Relaxed structures from a DFT study of N on W's site in free-standing monolayer WSi2N4

They can include metastable forms and reference structures, such as a clean host or a free molecule. Learned potentials proposed many of the starting structures, and made any amorphous part.

A slab (N145Si72W35, charge +2, net moment 1 μB), relaxed in r2SCAN+rVV10:
252
Lattice="17.354 0 0 -8.677 15.029 0 0 0 23" pbc="T T F"
N 1.456 0.841 7.989
N 15.903 0.837 7.994
N 8.677 13.354 7.994
N 4.339 0.837 8.059
N 7.233 0.836 8.055
N 10.128 0.836 8.059
N 13.023 0.837 8.075
N 0.002 3.33 8.082
N 2.895 3.339 8.059
N 5.787 3.341 8.055
N 8.679 3.341 8.055
N 11.571 3.339 8.057
N 14.464 3.331 8.076
N -1.446 5.836 8.062
N 1.447 5.839 8.06
N 4.341 5.845 8.055
N 7.233 5.846 8.055
N 10.124 5.845 8.057
N 13.016 5.841 8.059
N -2.894 8.348 8.058
N 0 8.347 8.055
N 2.894 8.349 8.056
N 5.788 8.352 8.059
N 8.677 8.351 8.057
N 11.566 8.351 8.059
N -4.345 10.858 8.062
N -1.448 10.855 8.055
N 1.448 10.855 8.056
N 4.344 10.858 8.063
N 7.237 10.86 8.075
N 10.117 10.86 8.075
N -5.792 13.365 8.081
N -2.897 13.362 8.06
N 0.001 13.361 8.056
N 2.898 13.362 8.063
N 5.791 13.362 8.083
Si 0.004 1.654 8.462
Si 2.895 1.671 8.532
Si 5.789 1.673 8.536
Si 8.678 1.672 8.537
Si 11.57 1.673 8.541
Si 14.471 1.664 8.55
Si -1.449 4.173 8.548
Si 1.454 4.174 8.546
Si 4.344 4.177 8.536
Si 7.234 4.176 8.536
Si 10.123 4.175 8.537
Si 13.013 4.173 8.54
Si -2.894 6.678 8.538
Si 0.001 6.678 8.537
Si 2.895 6.679 8.536
Si 5.787 6.68 8.537
Si 8.678 6.679 8.537
Si 11.568 6.679 8.537
Si -4.34 9.184 8.538
Si -1.447 9.184 8.536
Si 1.446 9.184 8.536
Si 4.34 9.183 8.538
Si 7.234 9.183 8.541
Si 10.121 9.183 8.54
Si -5.788 11.688 8.547
Si -2.893 11.691 8.537
Si -0.001 11.689 8.536
Si 2.892 11.689 8.538
Si 5.787 11.684 8.548
Si 8.677 11.699 8.549
Si -7.243 14.205 8.462
Si -4.335 14.201 8.545
Si -1.445 14.196 8.536
Si 1.446 14.196 8.538
Si 4.336 14.198 8.548
Si 7.243 14.201 8.462
N 0.003 1.459 10.241
N -7.412 14.303 10.241
N 7.398 14.29 10.242
N 14.507 1.636 10.308
N 2.874 1.66 10.281
N 5.782 1.669 10.276
N 8.678 1.672 10.276
N 11.579 1.67 10.281
N -1.433 4.152 10.287
N 1.44 4.153 10.283
N 4.337 4.173 10.276
N 7.232 4.176 10.276
N 10.127 4.173 10.278
N 13.02 4.167 10.28
N -2.892 6.675 10.278
N 0 6.676 10.275
N 2.892 6.676 10.276
N 5.787 6.68 10.277
N 8.677 6.683 10.278
N 11.569 6.679 10.277
N -4.342 9.187 10.278
N -1.447 9.184 10.275
N 1.446 9.183 10.275
N 4.34 9.185 10.278
N 7.236 9.192 10.281
N 10.119 9.192 10.28
N -5.797 11.712 10.287
N -2.895 11.691 10.275
N -0.001 11.69 10.275
N 2.893 11.69 10.277
N 5.794 11.706 10.288
N 8.67 11.745 10.307
N -4.361 14.2 10.282
N -1.449 14.196 10.276
N 1.448 14.194 10.278
N 4.358 14.194 10.288
N 8.673 15.027 10.653
W 5.784 0.004 11.525
W 8.676 0.001 11.525
W 11.566 0.005 11.527
W 1.432 2.491 11.544
W 4.33 2.5 11.522
W 7.23 2.506 11.525
W 10.125 2.503 11.527
W 13.039 2.493 11.528
W 0.005 5.009 11.526
W 2.895 5.007 11.525
W 5.786 5.008 11.525
W 8.679 5.011 11.526
W 11.572 5.009 11.527
W 14.457 5.005 11.525
W -4.337 7.515 11.524
W -1.446 7.515 11.525
W 1.446 7.512 11.525
W 4.339 7.513 11.525
W 7.23 7.517 11.527
W 10.124 7.517 11.527
W -2.892 10.02 11.524
W 0 10.019 11.524
W 2.889 10.018 11.526
W 5.787 10.013 11.527
W 8.678 10.046 11.527
W 11.563 10.017 11.525
W -4.337 12.529 11.526
W -1.449 12.525 11.524
W 1.444 12.522 11.526
W 4.334 12.522 11.53
W -5.804 15.024 11.544
W -1.403 2.512 11.562
W 7.201 12.544 11.559
W -7.203 12.558 11.561
W 5.787 14.992 11.559
N 14.49 1.646 12.785
N 2.878 1.662 12.78
N 5.781 1.669 12.773
N 8.677 1.671 12.774
N 11.577 1.67 12.775
N -0.022 1.762 12.769
N -1.447 4.18 12.774
N 1.452 4.173 12.775
N 4.336 4.172 12.773
N 7.231 4.175 12.775
N 10.126 4.173 12.775
N 13.02 4.169 12.775
N -2.892 6.677 12.772
N -0.001 6.678 12.773
N 2.893 6.676 12.773
N 5.786 6.679 12.774
N 8.677 6.683 12.775
N 11.57 6.68 12.774
N -4.341 9.186 12.772
N -1.447 9.184 12.772
N 1.445 9.182 12.773
N 4.338 9.183 12.774
N 7.235 9.191 12.775
N 10.121 9.191 12.775
N -5.781 11.686 12.773
N -2.894 11.69 12.773
N -0.002 11.69 12.773
N 2.889 11.687 12.775
N 5.777 11.678 12.779
N 8.67 11.725 12.784
N -7.163 14.129 12.768
N 7.122 14.132 12.776
N -4.338 14.2 12.774
N -1.449 14.196 12.773
N 1.445 14.194 12.773
N 4.325 14.193 12.779
Si -0.003 1.663 14.488
Si 2.885 1.666 14.528
Si 5.783 1.671 14.516
Si 8.676 1.671 14.515
Si 11.569 1.67 14.518
Si 14.47 1.662 14.536
Si -1.442 4.173 14.527
Si 1.444 4.172 14.522
Si 4.338 4.173 14.516
Si 7.231 4.175 14.516
Si 10.123 4.174 14.517
Si 13.015 4.173 14.518
Si -2.893 6.678 14.514
Si 0 6.678 14.516
Si 2.892 6.677 14.515
Si 5.785 6.678 14.516
Si 8.677 6.679 14.517
Si 11.568 6.679 14.515
Si -4.34 9.184 14.514
Si -1.448 9.184 14.514
Si 1.444 9.182 14.514
Si 4.337 9.181 14.516
Si 7.231 9.184 14.518
Si 10.121 9.185 14.518
Si -5.784 11.694 14.526
Si -2.893 11.69 14.515
Si -0.003 11.689 14.514
Si 2.888 11.687 14.518
Si 5.779 11.689 14.532
Si 8.674 11.701 14.535
Si -7.238 14.195 14.487
Si -4.342 14.194 14.522
Si -1.448 14.195 14.515
Si 1.442 14.194 14.516
Si 4.335 14.189 14.532
Si 7.229 14.193 14.496
N 1.44 0.831 14.981
N 4.336 0.835 14.995
N 7.229 0.836 14.993
N 10.123 0.835 14.992
N 13.016 0.833 14.996
N 15.912 0.828 14.995
N 0 3.338 15.004
N 2.891 3.338 14.995
N 5.784 3.339 14.994
N 8.677 3.34 14.995
N 11.57 3.339 14.996
N 14.463 3.336 14.993
N -1.447 5.844 14.994
N 1.445 5.843 14.993
N 4.338 5.843 14.993
N 7.231 5.845 14.995
N 10.123 5.845 14.994
N 13.015 5.843 14.992
N -2.895 8.348 14.991
N -0.002 8.348 14.993
N 2.891 8.347 14.993
N 5.785 8.349 14.992
N 8.677 8.35 14.996
N 11.567 8.35 14.992
N -4.34 10.854 14.993
N -1.449 10.853 14.992
N 1.443 10.852 14.993
N 4.334 10.851 14.997
N 7.23 10.856 14.996
N 10.12 10.858 14.992
N -5.787 13.36 15.003
N -2.894 13.359 14.993
N -0.003 13.359 14.993
N 2.887 13.357 14.997
N 5.778 13.355 15.011
N 8.673 13.367 14.995

A slab (N145Si72W35, charge +2, net moment 1 μB), relaxed in r2SCAN+rVV10:
252
Lattice="17.354 0 0 -8.677 15.029 0 0 0 23" pbc="T T F"
N 1.477 0.853 7.968
N 5.757 13.343 8.017
N 4.351 0.838 8.057
N 7.238 0.837 8.06
N 10.129 0.834 8.063
N 13.028 0.83 8.08
N 15.919 0.82 8.055
N 0.004 3.329 8.074
N 2.901 3.349 8.057
N 5.792 3.344 8.06
N 8.682 3.341 8.059
N 11.573 3.335 8.058
N 14.467 3.324 8.072
N -1.446 5.834 8.062
N 1.446 5.838 8.064
N 4.343 5.85 8.06
N 7.234 5.848 8.059
N 10.124 5.845 8.057
N 13.016 5.838 8.057
N -2.897 8.347 8.056
N -0.005 8.343 8.057
N 2.888 8.345 8.06
N 5.787 8.355 8.063
N 8.675 8.355 8.057
N 11.564 8.353 8.057
N 1.436 10.848 8.056
N 4.327 10.847 8.058
N -4.348 10.859 8.062
N -1.454 10.853 8.057
N 7.233 10.867 8.08
N 10.112 10.867 8.072
N -5.792 13.368 8.073
N -2.898 13.363 8.064
N -0.006 13.357 8.06
N 2.88 13.353 8.058
N 8.669 13.376 8.055
Si 0.023 1.65 8.449
Si -7.236 14.224 8.449
Si 2.913 1.682 8.525
Si 5.797 1.675 8.54
Si 8.684 1.672 8.54
Si 11.576 1.667 8.542
Si -1.447 4.167 8.541
Si 1.456 4.174 8.548
Si 4.349 4.183 8.54
Si 7.238 4.179 8.538
Si 10.128 4.175 8.536
Si 13.018 4.167 8.536
Si -2.894 6.676 8.535
Si -0.001 6.676 8.538
Si 2.894 6.679 8.539
Si 5.79 6.685 8.54
Si 8.679 6.684 8.536
Si 11.569 6.679 8.534
Si -4.343 9.185 8.535
Si -1.451 9.182 8.535
Si 1.44 9.18 8.537
Si 4.334 9.181 8.54
Si 7.232 9.192 8.542
Si 10.118 9.19 8.536
Si -5.792 11.692 8.541
Si -2.896 11.69 8.537
Si -0.007 11.687 8.537
Si 2.881 11.683 8.535
Si 5.768 11.687 8.536
Si -4.335 14.203 8.548
Si -1.446 14.196 8.539
Si 1.441 14.192 8.54
Si 4.329 14.181 8.536
Si 14.478 1.656 8.561
Si 8.673 11.711 8.561
Si 7.196 14.174 8.556
N 0.138 1.549 10.232
N -7.267 14.374 10.232
N 14.532 1.627 10.308
N 2.918 1.685 10.272
N 5.793 1.675 10.282
N 8.683 1.674 10.281
N 11.583 1.669 10.283
N -1.423 4.153 10.282
N 1.456 4.166 10.289
N 4.347 4.179 10.282
N 7.24 4.18 10.28
N 10.132 4.175 10.278
N 13.026 4.161 10.277
N -2.891 6.675 10.276
N 0.001 6.675 10.278
N 2.895 6.676 10.281
N 5.791 6.683 10.281
N 8.682 6.687 10.278
N 11.572 6.681 10.275
N -4.342 9.188 10.276
N -1.45 9.182 10.276
N 1.44 9.178 10.279
N 4.334 9.178 10.282
N 7.237 9.197 10.283
N 10.116 9.201 10.277
N -5.792 11.721 10.281
N -2.895 11.693 10.278
N -0.008 11.687 10.279
N 2.874 11.679 10.277
N 5.754 11.671 10.284
N 8.675 11.772 10.308
N 7.078 14.106 10.258
N -4.341 14.207 10.289
N -1.448 14.198 10.28
N 1.438 14.193 10.282
N 4.308 14.177 10.284
N 0.628 0.362 10.933
W 2.898 0.013 11.545
W 5.791 0.008 11.53
W 8.676 0.002 11.528
W 11.561 0.001 11.528
W 1.461 2.503 11.545
W 4.351 2.512 11.527
W 7.24 2.511 11.529
W 10.133 2.507 11.527
W 13.046 2.486 11.525
W 0.009 5.01 11.526
W 2.902 5.011 11.53
W 5.795 5.015 11.529
W 8.685 5.014 11.526
W 11.579 5.007 11.523
W 14.464 5.002 11.519
W -4.339 7.514 11.521
W -1.446 7.511 11.523
W 1.446 7.511 11.527
W 4.34 7.512 11.528
W 7.238 7.522 11.527
W 10.126 7.525 11.523
W -2.895 10.021 11.523
W -0.007 10.016 11.526
W 2.884 10.012 11.528
W 5.781 10.012 11.528
W 11.564 10.026 11.519
W 8.676 10.055 11.525
W -4.334 12.532 11.526
W -1.449 12.526 11.527
W 1.435 12.521 11.528
W 4.306 12.506 11.531
W 7.166 12.555 11.532
W 5.779 14.957 11.532
W -1.381 2.51 11.562
W -7.194 12.579 11.562
N 2.892 1.67 12.782
N 5.791 1.676 12.777
N 8.684 1.674 12.774
N 11.583 1.672 12.771
N 14.517 1.651 12.766
N -0.032 1.817 12.793
N -1.442 4.181 12.77
N 1.46 4.177 12.778
N 4.347 4.178 12.777
N 7.241 4.18 12.775
N 10.133 4.177 12.771
N 13.027 4.164 12.768
N -2.892 6.674 12.766
N -0.001 6.677 12.773
N 2.895 6.678 12.775
N 5.792 6.683 12.773
N 8.684 6.687 12.771
N 11.572 6.681 12.768
N -4.343 9.188 12.766
N -1.451 9.182 12.771
N 1.439 9.179 12.774
N 4.334 9.178 12.774
N 7.239 9.196 12.771
N 10.12 9.199 12.767
N -5.777 11.69 12.769
N -2.895 11.69 12.773
N -0.008 11.686 12.774
N 2.873 11.678 12.78
N 5.755 11.671 12.777
N 8.688 11.747 12.766
N -7.12 14.093 12.793
N 7.088 14.112 12.786
N -4.33 14.205 12.778
N -1.446 14.197 12.775
N 1.438 14.193 12.774
N 4.308 14.177 12.777
Si -0.004 1.671 14.504
Si 2.89 1.669 14.532
Si 5.789 1.673 14.52
Si 8.682 1.671 14.516
Si 11.575 1.668 14.513
Si 14.476 1.658 14.516
Si -1.439 4.172 14.526
Si 1.446 4.174 14.528
Si 4.343 4.177 14.52
Si 7.237 4.178 14.517
Si 10.129 4.176 14.514
Si 13.02 4.17 14.512
Si -2.894 6.677 14.509
Si -0.001 6.678 14.516
Si 2.893 6.68 14.517
Si 5.788 6.683 14.516
Si 8.68 6.684 14.514
Si 11.57 6.68 14.511
Si -4.341 9.184 14.509
Si -1.45 9.182 14.513
Si 1.442 9.181 14.517
Si 4.335 9.182 14.517
Si 7.232 9.191 14.513
Si 10.121 9.191 14.511
Si -5.783 11.697 14.526
Si -2.894 11.689 14.516
Si -0.005 11.687 14.517
Si 2.883 11.684 14.523
Si 5.772 11.691 14.526
Si 8.674 11.708 14.516
Si -7.232 14.19 14.503
Si -4.339 14.194 14.528
Si -1.446 14.195 14.517
Si 1.443 14.192 14.517
Si 4.334 14.183 14.526
Si 7.212 14.183 14.492
N 1.443 0.833 14.979
N 4.341 0.838 14.998
N 7.235 0.836 14.994
N 10.128 0.835 14.991
N 13.022 0.832 14.983
N 15.913 0.823 14.99
N 0.003 3.347 15.024
N 2.897 3.341 14.998
N 5.79 3.343 14.996
N 8.683 3.342 14.993
N 11.574 3.338 14.991
N 14.467 3.332 14.984
N -1.448 5.844 14.99
N 1.447 5.846 14.994
N 4.342 5.847 14.994
N 7.235 5.849 14.993
N 10.126 5.846 14.991
N 13.016 5.841 14.986
N -2.897 8.347 14.986
N -0.005 8.347 14.993
N 2.889 8.348 14.995
N 5.787 8.353 14.991
N 8.678 8.355 14.99
N 11.566 8.352 14.986
N 1.437 10.849 14.998
N 4.329 10.848 14.999
N -4.34 10.853 14.989
N -1.451 10.851 14.993
N 7.231 10.861 14.983
N 10.119 10.863 14.984
N 5.765 13.348 15.032
N -5.777 13.358 15.023
N -2.891 13.359 14.994
N -0.003 13.357 14.995
N 2.882 13.354 14.999
N 8.67 13.37 14.99

A slab (N145Si72W35, net moment 1 μB), relaxed in r2SCAN+rVV10:
252
Lattice="17.354 0 0 -8.677 15.029 0 0 0 23" pbc="T T F"
N 4.348 0.837 8.043
N 7.235 0.836 8.042
N 10.127 0.833 8.042
N 15.916 0.821 8.038
N 1.473 0.85 7.961
N 2.899 3.346 8.043
N 5.79 3.343 8.043
N 8.68 3.34 8.04
N 11.572 3.336 8.038
N 14.466 3.328 8.049
N -1.446 5.833 8.045
N 1.445 5.836 8.047
N 4.342 5.848 8.042
N 7.233 5.847 8.04
N 10.124 5.845 8.037
N 13.015 5.84 8.038
N -2.897 8.347 8.038
N -0.006 8.343 8.038
N 2.887 8.344 8.04
N 5.785 8.353 8.042
N 8.675 8.354 8.038
N 11.565 8.352 8.038
N 1.435 10.848 8.035
N 4.327 10.846 8.035
N -4.348 10.86 8.046
N -1.455 10.853 8.038
N 10.115 10.864 8.049
N 5.759 13.345 7.999
N -2.9 13.362 8.047
N -0.007 13.357 8.04
N 2.88 13.353 8.035
N 8.67 13.373 8.038
N 13.024 0.83 8.052
N 0.003 3.327 8.063
N 7.231 10.864 8.053
N -5.794 13.368 8.063
Si 0.019 1.647 8.461
Si 2.908 1.679 8.532
Si 5.794 1.674 8.537
Si 8.683 1.671 8.535
Si 11.576 1.666 8.535
Si -1.449 4.166 8.543
Si 1.454 4.172 8.548
Si 4.346 4.181 8.537
Si 7.237 4.178 8.534
Si 10.127 4.174 8.532
Si 13.018 4.168 8.532
Si -2.894 6.675 8.531
Si -0.002 6.675 8.535
Si 2.892 6.678 8.536
Si 5.788 6.684 8.535
Si 8.679 6.683 8.532
Si 11.569 6.68 8.53
Si -4.343 9.185 8.532
Si -1.451 9.182 8.531
Si 1.44 9.18 8.532
Si 4.334 9.182 8.534
Si 7.231 9.192 8.536
Si 10.119 9.19 8.532
Si -5.794 11.691 8.544
Si -2.898 11.69 8.536
Si -0.007 11.687 8.532
Si 2.882 11.683 8.528
Si 5.77 11.688 8.531
Si -7.241 14.222 8.461
Si -4.337 14.203 8.549
Si -1.448 14.195 8.536
Si 1.441 14.191 8.534
Si 4.33 14.182 8.531
Si 14.474 1.657 8.553
Si 8.672 11.706 8.553
Si 7.198 14.176 8.561
N 0.132 1.544 10.234
N -7.274 14.373 10.235
N 14.515 1.644 10.286
N 2.912 1.681 10.268
N 5.791 1.675 10.271
N 8.682 1.673 10.268
N 11.579 1.668 10.268
N -1.427 4.153 10.275
N 1.454 4.169 10.28
N 4.346 4.178 10.271
N 7.238 4.179 10.268
N 10.13 4.176 10.265
N 13.025 4.165 10.264
N -2.89 6.676 10.264
N 0.001 6.677 10.267
N 2.894 6.677 10.269
N 5.789 6.683 10.268
N 8.681 6.685 10.266
N 11.572 6.681 10.264
N -4.34 9.188 10.265
N -1.449 9.183 10.265
N 1.44 9.18 10.266
N 4.333 9.179 10.267
N 7.234 9.194 10.268
N 10.12 9.198 10.265
N -5.794 11.717 10.276
N -2.894 11.692 10.268
N -0.007 11.687 10.266
N 2.875 11.679 10.262
N 5.757 11.673 10.267
N 8.681 11.749 10.286
N 7.103 14.121 10.253
N -4.339 14.204 10.281
N -1.447 14.197 10.269
N 1.439 14.192 10.268
N 4.31 14.179 10.266
N 0.631 0.365 10.942
W 2.897 0.003 11.546
W 5.791 0.006 11.522
W 8.677 0.002 11.519
W 11.562 -0.001 11.517
W -1.396 2.493 11.548
W 1.451 2.507 11.545
W 4.348 2.51 11.521
W 7.239 2.51 11.52
W 10.133 2.505 11.517
W 13.041 2.49 11.514
W -2.888 5.002 11.512
W 0.008 5.011 11.52
W 2.901 5.012 11.522
W 5.793 5.014 11.52
W 8.685 5.014 11.517
W 11.577 5.008 11.514
W -4.337 7.515 11.513
W -1.446 7.513 11.516
W 1.446 7.513 11.518
W 4.34 7.514 11.518
W 7.236 7.522 11.517
W 10.126 7.522 11.514
W -5.789 10.027 11.513
W -2.894 10.02 11.516
W -0.005 10.017 11.517
W 2.884 10.014 11.518
W 5.78 10.013 11.517
W 8.677 10.049 11.515
W -4.333 12.53 11.521
W -1.448 12.525 11.519
W 1.437 12.52 11.518
W 4.312 12.509 11.518
W -7.215 12.574 11.549
W 7.181 12.558 11.519
W 5.789 14.969 11.519
N 2.889 1.668 12.779
N 5.791 1.676 12.772
N 8.684 1.673 12.768
N 11.58 1.67 12.764
N 14.505 1.66 12.759
N -0.012 1.823 12.793
N -1.443 4.178 12.764
N 1.458 4.184 12.774
N 4.347 4.178 12.772
N 7.239 4.18 12.77
N 10.132 4.177 12.766
N 13.025 4.167 12.762
N -2.892 6.676 12.762
N 0 6.679 12.768
N 2.895 6.68 12.77
N 5.791 6.684 12.768
N 8.683 6.686 12.766
N 11.572 6.681 12.763
N -4.341 9.187 12.762
N -1.45 9.182 12.767
N 1.441 9.181 12.769
N 4.335 9.18 12.768
N 7.236 9.193 12.764
N 10.121 9.197 12.762
N -5.78 11.691 12.765
N -2.892 11.689 12.769
N -0.006 11.686 12.77
N 2.876 11.68 12.773
N 5.759 11.673 12.768
N 8.69 11.732 12.76
N -7.103 14.107 12.794
N 7.116 14.128 12.761
N -4.324 14.199 12.775
N -1.444 14.196 12.77
N 1.441 14.193 12.768
N 4.312 14.18 12.768
Si 0.002 1.676 14.484
Si 2.888 1.667 14.521
Si 5.789 1.672 14.508
Si 8.683 1.671 14.503
Si 11.578 1.668 14.498
Si 14.479 1.659 14.499
Si -1.435 4.171 14.512
Si 1.444 4.175 14.519
Si 4.343 4.177 14.508
Si 7.237 4.178 14.505
Si 10.13 4.176 14.501
Si 13.023 4.17 14.497
Si -2.892 6.677 14.497
Si 0 6.679 14.504
Si 2.894 6.681 14.505
Si 5.789 6.684 14.503
Si 8.681 6.685 14.501
Si 11.571 6.681 14.498
Si -4.34 9.185 14.498
Si -1.448 9.183 14.502
Si 1.444 9.183 14.505
Si 4.338 9.186 14.503
Si 7.233 9.193 14.499
Si 10.122 9.193 14.498
Si -5.782 11.701 14.513
Si -2.892 11.69 14.505
Si -0.002 11.688 14.505
Si 2.888 11.687 14.508
Si 5.778 11.695 14.506
Si 8.676 11.709 14.499
Si -7.224 14.193 14.485
Si -4.339 14.192 14.52
Si -1.443 14.195 14.505
Si 1.447 14.193 14.503
Si 4.34 14.185 14.506
Si 7.223 14.19 14.46
N 1.447 0.835 14.991
N 4.343 0.838 15
N 7.236 0.837 14.996
N 10.129 0.835 14.992
N 13.023 0.833 14.984
N 15.916 0.828 14.984
N 2.897 3.342 14.999
N 5.791 3.343 14.998
N 8.683 3.342 14.995
N 11.575 3.339 14.991
N 14.468 3.335 14.987
N 0.005 3.354 15.038
N -1.447 5.845 14.991
N 1.449 5.849 14.997
N 4.343 5.848 14.996
N 7.236 5.849 14.995
N 10.126 5.846 14.992
N 13.017 5.842 14.988
N -2.895 8.348 14.989
N -0.003 8.349 14.995
N 2.892 8.35 14.996
N 5.788 8.354 14.992
N 8.679 8.355 14.991
N 11.568 8.352 14.988
N -4.338 10.853 14.992
N -1.448 10.852 14.996
N 1.441 10.851 15
N 4.333 10.851 14.999
N 7.233 10.862 14.984
N 10.122 10.862 14.987
N -5.77 13.356 15.039
N -2.887 13.359 14.997
N 0 13.358 14.996
N 2.887 13.356 14.999
N 5.774 13.353 15.02
N 8.675 13.37 14.985

A slab (N145Si72W35, net moment 1 μB), relaxed in r2SCAN+rVV10:
252
Lattice="17.354 0 0 -8.677 15.029 0 0 0 23" pbc="T T F"
N 4.335 0.832 8.03
N 7.231 0.834 8.022
N 10.124 0.834 8.024
N 13.016 0.829 8.029
N 2.89 3.332 8.029
N 5.785 3.338 8.022
N 8.677 3.339 8.021
N 11.568 3.337 8.021
N 14.46 3.33 8.029
N -1.445 5.836 8.015
N 1.44 5.832 8.018
N 4.337 5.841 8.022
N 7.23 5.844 8.022
N 10.122 5.845 8.022
N 13.014 5.843 8.021
N -2.891 8.347 8.017
N -0.002 8.345 8.017
N 2.887 8.342 8.018
N 5.784 8.349 8.024
N 8.677 8.351 8.023
N 11.568 8.351 8.024
N -4.332 10.849 8.018
N 1.442 10.849 8.017
N 4.329 10.843 8.018
N -1.443 10.851 8.017
N 7.232 10.857 8.037
N 10.122 10.858 8.035
N -5.768 13.348 7.991
N 5.76 13.337 7.974
N -2.885 13.356 8.019
N 0.001 13.358 8.021
N 2.887 13.354 8.025
N 8.68 13.359 8.033
N 1.438 0.821 8.073
N 15.905 0.809 8.069
N -0.004 3.291 8.106
Si 2.89 1.66 8.528
Si 5.784 1.667 8.515
Si 8.677 1.669 8.515
Si 11.57 1.667 8.516
Si 14.459 1.657 8.531
Si -1.455 4.169 8.516
Si 1.448 4.165 8.519
Si 4.34 4.172 8.516
Si 7.231 4.175 8.515
Si 10.122 4.175 8.514
Si 13.012 4.173 8.514
Si -2.894 6.68 8.51
Si -0.002 6.678 8.51
Si 2.889 6.674 8.511
Si 5.785 6.68 8.515
Si 8.676 6.682 8.515
Si 11.567 6.682 8.515
Si -4.338 9.184 8.514
Si -1.446 9.184 8.511
Si 1.444 9.182 8.511
Si 4.334 9.178 8.514
Si 7.231 9.188 8.519
Si 10.121 9.189 8.518
Si -5.777 11.69 8.512
Si -2.889 11.687 8.51
Si 0 11.688 8.512
Si 2.888 11.683 8.511
Si 5.773 11.683 8.51
Si 8.678 11.7 8.536
Si -4.337 14.183 8.513
Si -1.444 14.192 8.515
Si 1.446 14.192 8.517
Si 4.339 14.181 8.513
Si 7.211 14.151 8.54
Si -0.011 1.609 8.573
Si -7.217 14.166 8.563
N 5.792 1.672 10.249
N 8.681 1.672 10.249
N -1.469 4.23 10.247
N 7.233 4.177 10.249
N 10.122 4.178 10.249
N 13.008 4.181 10.249
N -2.899 6.697 10.245
N -0.001 6.695 10.245
N 2.893 6.686 10.246
N 5.786 6.681 10.249
N 8.677 6.684 10.25
N 11.565 6.685 10.249
N -4.337 9.187 10.249
N -1.445 9.188 10.246
N 1.443 9.185 10.246
N 4.332 9.178 10.249
N -2.88 11.686 10.245
N 0.001 11.689 10.247
N 2.88 11.683 10.246
N 7.092 14.068 10.225
N -4.313 14.189 10.25
N -1.438 14.195 10.249
N 2.889 1.675 10.262
N 11.574 1.674 10.25
N 14.475 1.663 10.262
N 1.457 4.208 10.251
N 4.345 4.178 10.25
N 7.234 9.19 10.252
N 10.118 9.194 10.252
N -5.76 11.68 10.251
N 5.751 11.666 10.251
N 8.681 11.741 10.271
N -7.118 14.136 10.254
N 1.447 14.196 10.25
N 4.33 14.191 10.255
N 0.006 1.701 10.374
W 5.797 0.003 11.5
W 8.682 0.002 11.5
W 11.57 0.003 11.5
N -0.45 0.813 11.5
W 4.349 2.502 11.5
W 7.236 2.507 11.5
W 10.125 2.508 11.5
W 13.017 2.509 11.5
W -1.467 2.62 11.5
W 1.497 2.576 11.5
W -0.006 5.044 11.5
W 2.903 5.029 11.5
W 5.79 5.014 11.5
W 8.677 5.014 11.5
W 11.563 5.015 11.5
W 14.438 5.045 11.5
W -4.344 7.526 11.5
W -1.449 7.528 11.5
W 1.447 7.524 11.5
W 4.339 7.516 11.5
W 7.232 7.52 11.5
W 10.12 7.523 11.5
W -5.784 10.019 11.5
W -2.888 10.022 11.5
W 0 10.022 11.5
W 2.886 10.017 11.5
W 5.778 10.008 11.5
W 8.676 10.047 11.5
W -4.315 12.518 11.5
W -1.44 12.524 11.5
W 1.443 12.524 11.5
W 4.316 12.515 11.5
W -7.178 12.566 11.5
W 7.169 12.55 11.5
W -5.782 14.993 11.5
W 5.813 14.994 11.5
N 0.006 1.701 12.626
N 2.889 1.675 12.738
N 11.574 1.674 12.75
N 14.475 1.663 12.738
N 1.457 4.208 12.749
N 4.345 4.178 12.75
N 7.234 9.19 12.749
N 10.118 9.194 12.749
N -5.76 11.68 12.75
N 5.751 11.666 12.749
N 8.681 11.741 12.729
N -7.118 14.136 12.746
N 1.447 14.196 12.75
N 4.33 14.191 12.745
N 5.792 1.672 12.752
N 8.681 1.672 12.751
N -1.469 4.23 12.754
N 7.233 4.177 12.751
N 10.122 4.178 12.751
N 13.008 4.181 12.751
N -2.899 6.697 12.756
N -0.001 6.695 12.755
N 2.893 6.686 12.754
N 5.786 6.681 12.751
N 8.676 6.684 12.751
N 11.565 6.685 12.751
N -4.337 9.187 12.752
N -1.445 9.188 12.754
N 1.443 9.185 12.754
N 4.332 9.178 12.751
N -2.88 11.686 12.755
N 0.001 11.689 12.753
N 2.88 11.683 12.755
N 7.092 14.068 12.775
N -4.313 14.189 12.751
N -1.438 14.195 12.751
Si -0.011 1.609 14.428
Si -7.217 14.166 14.438
Si 2.89 1.66 14.473
Si 5.784 1.667 14.485
Si 8.677 1.669 14.485
Si 11.57 1.667 14.484
Si 14.459 1.657 14.469
Si -1.455 4.169 14.484
Si 1.448 4.165 14.481
Si 4.34 4.172 14.484
Si 7.231 4.175 14.486
Si 10.122 4.175 14.486
Si 13.012 4.173 14.486
Si -2.894 6.68 14.491
Si -0.002 6.678 14.491
Si 2.889 6.674 14.489
Si 5.785 6.68 14.485
Si 8.676 6.682 14.485
Si 11.567 6.682 14.485
Si -4.338 9.184 14.486
Si -1.446 9.184 14.489
Si 1.444 9.182 14.489
Si 4.334 9.178 14.486
Si 7.231 9.188 14.482
Si 10.121 9.189 14.482
Si -5.777 11.69 14.489
Si -2.888 11.687 14.49
Si 0 11.688 14.488
Si 2.888 11.683 14.489
Si 5.773 11.683 14.49
Si 8.678 11.7 14.464
Si -4.337 14.183 14.488
Si -1.444 14.192 14.485
Si 1.446 14.192 14.483
Si 4.339 14.181 14.487
Si 7.211 14.151 14.46
N 1.438 0.821 14.927
N 15.905 0.809 14.931
N -0.004 3.291 14.894
N 4.335 0.832 14.971
N 7.231 0.834 14.978
N 10.124 0.834 14.977
N 13.016 0.829 14.971
N 2.89 3.332 14.971
N 5.785 3.338 14.978
N 8.677 3.339 14.979
N 11.568 3.337 14.979
N 14.46 3.33 14.971
N -1.445 5.836 14.986
N 1.44 5.832 14.983
N 4.337 5.841 14.978
N 7.23 5.844 14.978
N 10.122 5.845 14.978
N 13.014 5.843 14.979
N -2.891 8.347 14.983
N -0.002 8.345 14.984
N 2.887 8.342 14.982
N 5.784 8.349 14.976
N 8.677 8.351 14.977
N 11.568 8.351 14.976
N -4.332 10.849 14.982
N 1.442 10.849 14.984
N 4.329 10.843 14.983
N -1.443 10.851 14.984
N 7.232 10.857 14.963
N 10.122 10.858 14.965
N -5.768 13.348 15.01
N 5.76 13.337 15.026
N -2.885 13.356 14.982
N 0.001 13.358 14.979
N 2.887 13.354 14.976
N 8.68 13.359 14.967
